Relaxed structures: P-3m1 La2O3(0001) on P42/mnm TiO2(110)

6 cells of La2O3(0001) on 4 of TiO2(110), with [1-100] along [1-10]; the film is strained by +0.5% and −4.5% in the plane and +2.8% along its normal. The learned potential PET-MAD placed the film on the substrate, for up to three pairs of terminations. DFT then relaxed up to 6 Å on each side of the interface, with the rest of the substrate held and the rest of the film rigid, and the same atoms of each slab alone.

The interface (36 La, 150 O and 48 Ti atoms), relaxed in r2SCAN+rVV10:
234
Lattice="0 6.4877 0 -11.8296 0 0 0 0 50.4" pbc="T T F"
O -11.819 6.484 6.724
O -8.862 6.484 6.724
O -5.905 6.484 6.724
O -2.947 6.484 6.724
Ti -10.333 0.003 7.786
Ti -7.375 0.003 7.786
Ti -4.418 0.003 7.786
Ti -1.461 0.003 7.786
O -10.346 2.026 7.852
O -7.389 2.026 7.852
O -4.431 2.026 7.852
O -1.474 2.026 7.852
O -10.345 4.46 7.858
O -7.387 4.46 7.858
O -4.43 4.46 7.858
O -1.473 4.46 7.858
Ti -11.826 3.245 8.18
Ti -8.869 3.245 8.18
Ti -5.911 3.245 8.18
Ti -2.954 3.245 8.18
O -8.872 0.003 9.263
O -5.915 0.003 9.263
O -2.957 0.003 9.263
O 0 0.003 9.263
O -8.872 3.242 9.977
O -5.915 3.242 9.977
O -2.957 3.242 9.977
O 0 3.242 9.977
Ti -11.818 6.487 11.115
Ti -8.861 6.487 11.115
Ti -5.903 6.487 11.115
Ti -2.946 6.487 11.115
O -10.351 1.298 11.224
O -7.394 1.298 11.224
O -4.436 1.298 11.224
O -1.479 1.298 11.224
O -10.352 5.187 11.224
O -7.394 5.187 11.224
O -4.437 5.187 11.224
O -1.48 5.187 11.224
Ti -10.351 3.243 11.335
Ti -7.394 3.243 11.335
Ti -4.437 3.243 11.335
Ti -1.479 3.243 11.335
O -8.872 3.244 12.511
O -5.915 3.244 12.511
O -2.957 3.244 12.511
O 0 3.244 12.511
O -8.872 0 13.215
O -5.915 0 13.215
O -2.957 0 13.215
O 0 0 13.215
Ti -10.351 0 14.485
Ti -7.394 0 14.485
Ti -4.436 0 14.485
Ti -1.479 0 14.485
O -10.351 1.974 14.485
O -7.394 1.974 14.485
O -4.436 1.974 14.485
O -1.479 1.974 14.485
Ti -8.872 3.244 14.485
Ti -5.915 3.244 14.485
Ti -2.957 3.244 14.485
Ti 0 3.244 14.485
O -10.351 4.514 14.485
O -7.394 4.514 14.485
O -4.436 4.514 14.485
O -1.479 4.514 14.485
O -8.872 0 15.755
O -5.915 0 15.755
O -2.957 0 15.755
O 0 0 15.755
O -8.872 3.244 16.459
O -5.915 3.244 16.459
O -2.957 3.244 16.459
O 0 3.244 16.459
Ti -8.872 0 17.729
Ti -5.915 0 17.729
Ti -2.957 0 17.729
Ti 0 0 17.729
O -10.351 1.27 17.729
O -7.394 1.27 17.729
O -4.436 1.27 17.729
O -1.479 1.27 17.729
Ti -10.351 3.244 17.729
Ti -7.394 3.244 17.729
Ti -4.436 3.244 17.729
Ti -1.479 3.244 17.729
O -10.351 5.218 17.729
O -7.394 5.218 17.729
O -4.436 5.218 17.729
O -1.479 5.218 17.729
O -8.872 3.244 18.999
O -5.915 3.244 18.999
O -2.957 3.244 18.999
O 0 3.244 18.999
O -8.872 0 19.703
O -5.915 0 19.703
O -2.957 0 19.703
O 0 0 19.703
Ti -1.581 0.015 20.923
Ti -10.3 6.475 20.862
O -10.357 1.966 20.977
O -7.397 1.971 21.003
O -4.422 1.982 20.993
O -1.487 1.979 20.982
Ti -8.909 3.231 20.969
Ti -5.938 3.242 20.966
Ti -0.031 3.249 20.977
Ti -2.982 3.262 20.995
O -10.364 4.504 20.951
O -7.391 4.507 20.98
O -4.429 4.518 20.983
O -1.479 4.517 20.97
Ti -4.474 0.01 21.052
Ti -7.376 6.472 21.063
O -8.91 6.425 22.225
O -0.013 6.476 22.188
O -5.911 0.008 22.261
O -2.928 0.015 22.269
O -8.92 3.259 22.93
O -5.87 3.27 22.944
O -2.929 3.312 23.003
O -0.02 3.256 22.958
Ti -0.017 0.02 23.928
O -7.506 1.244 24.199
Ti -10.381 3.131 24.232
Ti -7.414 3.16 24.161
O -7.317 5.176 24.225
O -4.449 1.335 24.257
Ti -4.468 3.361 24.278
Ti -1.503 3.353 24.285
O -10.5 5.195 24.336
Ti -8.873 6.298 24.293
Ti -5.94 0.064 24.419
O -10.394 1.207 24.35
O -1.38 1.31 24.369
O -4.396 5.279 24.411
Ti -2.979 0.181 24.455
O -1.425 5.293 24.507
O -11.799 3.219 25.513
O -5.976 3.177 25.469
O -8.861 3.274 25.471
O -2.937 3.241 25.588
O -8.86 6.145 26.086
O -6.089 0.18 26.192
O -2.961 0.372 26.269
La -10.797 4.977 27.094
La -7.079 4.754 27.287
La -8.681 1.597 27.433
La -1.095 1.713 27.354
La -4.802 1.8 27.479
La -2.893 4.906 27.605
O -10.82 0.817 27.935
O -4.965 4.144 27.892
O -0.642 3.807 28.122
O -9.447 3.675 28.25
O -6.877 2.519 28.718
O -2.924 2.615 28.824
O -8.143 6.163 28.88
O -1.455 6.348 28.881
O -4.704 0.078 29.111
La -10.778 0.831 30.451
La -6.745 0.833 30.513
La -2.916 0.88 30.543
La -8.716 4.125 30.486
La -4.858 4.112 30.461
La -0.96 4.138 30.488
O -8.853 1.883 31.1
O -0.802 1.937 31.148
O -10.753 5.129 31.068
O -6.773 5.068 31.243
O -2.904 5.059 31.197
O -4.861 1.994 31.29
O -10.756 0.889 33.018
O -6.813 0.889 33.018
O -2.87 0.889 33.018
O -8.784 4.133 33.018
O -4.841 4.133 33.018
O -0.898 4.133 33.018
La -8.784 1.911 33.708
La -4.841 1.911 33.708
La -0.898 1.911 33.708
La -10.756 5.154 33.708
La -6.813 5.154 33.708
La -2.869 5.154 33.708
O -10.756 3.03 35.251
O -6.812 3.03 35.251
O -2.869 3.03 35.251
O -8.784 6.274 35.251
O -4.841 6.274 35.251
O -0.897 6.274 35.251
La -10.755 0.905 36.796
La -6.812 0.905 36.796
La -2.869 0.905 36.796
La -8.784 4.149 36.796
La -4.84 4.149 36.796
La -0.897 4.149 36.796
O -8.784 1.926 37.484
O -4.841 1.926 37.484
O -0.897 1.926 37.484
O -10.755 5.17 37.484
O -6.812 5.17 37.484
O -2.869 5.17 37.484
O -10.755 0.925 39.251
O -6.812 0.925 39.251
O -2.868 0.925 39.251
O -8.783 4.168 39.251
O -4.84 4.168 39.251
O -0.897 4.168 39.251
La -8.786 1.946 39.956
La -4.843 1.946 39.956
La -0.899 1.946 39.956
La -10.758 5.19 39.956
La -6.814 5.19 39.956
La -2.871 5.19 39.956
O -10.753 3.1 41.494
O -6.81 3.1 41.494
O -2.867 3.1 41.494
O -8.781 6.344 41.494
O -4.838 6.344 41.494
O -0.895 6.344 41.494
La -10.759 1.047 43.07
La -6.815 1.047 43.07
La -2.872 1.047 43.07
La -8.787 4.291 43.07
La -4.844 4.291 43.07
La -0.901 4.291 43.07
O -8.786 2.071 43.743
O -4.843 2.071 43.743
O -0.9 2.071 43.743
O -10.758 5.315 43.743
O -6.815 5.315 43.743
O -2.871 5.315 43.743

The strained slab of P-3m1 La2O3(0001) alone (36 La and 54 O atoms), relaxed in r2SCAN+rVV10:
90
Lattice="0 6.4877 0 -11.8296 0 0 0 0 30.24" pbc="T T F"
O -10.749 0.768 6.65
O -6.806 0.768 6.658
O -2.862 0.768 6.659
O -8.778 4.012 6.658
O -4.835 4.012 6.651
O -0.892 4.012 6.658
La -8.779 1.795 7.316
La -4.835 1.797 7.317
La -0.888 1.796 7.316
La -10.75 5.041 7.317
La -6.805 5.039 7.316
La -2.865 5.039 7.316
O -10.751 2.972 8.871
O -6.802 2.976 8.873
O -2.869 2.977 8.875
O -8.783 6.22 8.874
O -4.834 6.216 8.872
O -0.884 6.22 8.874
La -10.751 0.873 10.409
La -6.808 0.874 10.41
La -2.865 0.874 10.409
La -8.779 4.118 10.409
La -4.835 4.117 10.409
La -0.893 4.118 10.409
O -8.778 1.9 11.104
O -4.836 1.898 11.104
O -0.893 1.9 11.104
O -10.75 5.142 11.105
O -6.808 5.144 11.103
O -2.863 5.144 11.104
O -10.751 0.897 12.893
O -6.808 0.897 12.893
O -2.865 0.897 12.893
O -8.779 4.141 12.893
O -4.836 4.141 12.893
O -0.893 4.141 12.893
La -8.779 1.919 13.583
La -4.836 1.919 13.583
La -0.893 1.919 13.583
La -10.751 5.163 13.583
La -6.808 5.163 13.583
La -2.864 5.163 13.583
O -10.751 3.039 15.126
O -6.807 3.039 15.126
O -2.864 3.039 15.126
O -8.779 6.282 15.126
O -4.836 6.282 15.126
O -0.892 6.282 15.126
La -10.75 0.914 16.672
La -6.807 0.914 16.672
La -2.864 0.914 16.672
La -8.778 4.157 16.672
La -4.835 4.157 16.672
La -0.892 4.157 16.672
O -8.779 1.935 17.36
O -4.835 1.935 17.36
O -0.892 1.935 17.36
O -10.75 5.179 17.36
O -6.807 5.179 17.36
O -2.864 5.179 17.36
O -10.75 0.933 19.126
O -6.807 0.933 19.126
O -2.863 0.933 19.126
O -8.778 4.177 19.126
O -4.835 4.177 19.126
O -0.892 4.177 19.126
La -8.781 1.955 19.832
La -4.838 1.955 19.832
La -0.894 1.955 19.832
La -10.752 5.199 19.832
La -6.809 5.199 19.832
La -2.866 5.199 19.832
O -10.748 3.109 21.369
O -6.805 3.109 21.369
O -2.862 3.109 21.369
O -8.776 6.352 21.369
O -4.833 6.352 21.369
O -0.89 6.352 21.369
La -10.754 1.056 22.946
La -6.81 1.056 22.946
La -2.867 1.056 22.946
La -8.782 4.3 22.946
La -4.839 4.3 22.946
La -0.895 4.3 22.946
O -8.781 2.08 23.619
O -4.838 2.08 23.619
O -0.895 2.08 23.619
O -10.753 5.324 23.619
O -6.809 5.324 23.619
O -2.866 5.324 23.619
